Relaxed structures: Fd-3m Co3O4(100) on Fd-3m Ge(100)

1 cell of Co3O4(100) on 2 of Ge(100), with [01-1] along [001]; the film is strained by −0.3% and −0.3% in the plane and +0.3% along its normal. The learned potential PET-MAD placed the film on the substrate, for up to three pairs of terminations. DFT then relaxed up to 6 Å on each side of the interface, with the rest of the substrate held and the rest of the film rigid, and the same atoms of each slab alone.

The strained slab of Fd-3m Co3O4(100) alone (33 Co and 44 O atoms), relaxed in r2SCAN+rVV10:
77
Lattice="4.0008 4.0008 0 -4.0008 4.0008 0 0 0 35.84" pbc="T T F"
O 0.072 5.462 6.665
Co 0.023 3.783 6.948
O -0.231 2.103 7.022
Co 0.629 6.572 7.939
Co -0.114 1.846 8.83
O 1.757 1.994 8.833
O 0 3.765 8.799
Co 1.859 3.82 8.929
O 3.78 3.943 8.937
O 1.977 5.75 8.996
Co -1.171 4.877 9.854
O -0.209 1.725 10.773
O 2.012 3.951 10.812
Co 1.896 5.838 10.889
Co -0.1 7.835 10.879
O -2.204 3.731 10.992
O -0.004 5.933 10.99
Co 0.891 2.821 11.884
O 1.798 5.94 12.786
O 0.004 7.734 12.786
Co -2.1 3.836 12.89
Co -0.099 5.837 12.89
O -0.202 3.939 12.993
O -1.997 5.734 12.993
Co 2.901 4.837 13.896
O -1.997 3.939 14.798
O -0.202 5.734 14.798
Co -0.099 3.836 14.902
Co -2.1 5.837 14.902
O 0.004 1.939 15.005
O 1.798 3.733 15.005
Co 0.901 6.837 15.908
O 1.798 1.939 16.81
O 0.004 3.733 16.81
Co -0.099 1.836 16.914
Co 1.901 3.836 16.914
O 3.799 3.939 17.018
O 2.004 5.734 17.018
Co -1.099 4.837 17.92
O -0.202 1.733 18.822
O 2.004 3.939 18.822
Co 1.901 5.837 18.926
Co -0.099 7.837 18.926
O -2.203 3.733 19.03
O 0.004 5.94 19.03
Co 0.901 2.836 19.932
O 1.798 5.94 20.834
O 0.004 7.734 20.834
Co -2.1 3.836 20.938
Co -0.099 5.837 20.938
O -0.202 3.939 21.042
O -1.997 5.734 21.042
Co 2.901 4.837 21.944
O -1.997 3.939 22.846
O -0.202 5.734 22.846
Co -0.099 3.836 22.95
Co -2.1 5.837 22.95
O 0.004 1.939 23.054
O 1.798 3.733 23.054
Co 0.901 6.837 23.956
O 1.798 1.939 24.859
O 0.004 3.733 24.859
Co -0.099 1.836 24.962
Co 1.901 3.836 24.962
O 3.799 3.939 25.066
O 2.004 5.734 25.066
Co -1.099 4.837 25.968
O -0.202 1.733 26.871
O 2.004 3.939 26.871
Co 1.901 5.837 26.974
Co -0.099 7.837 26.974
O -2.203 3.733 27.078
O 0.004 5.94 27.078
Co 0.901 2.836 27.98
O 1.798 5.94 28.883
Co -0.099 5.837 28.986
O -1.997 5.734 29.09
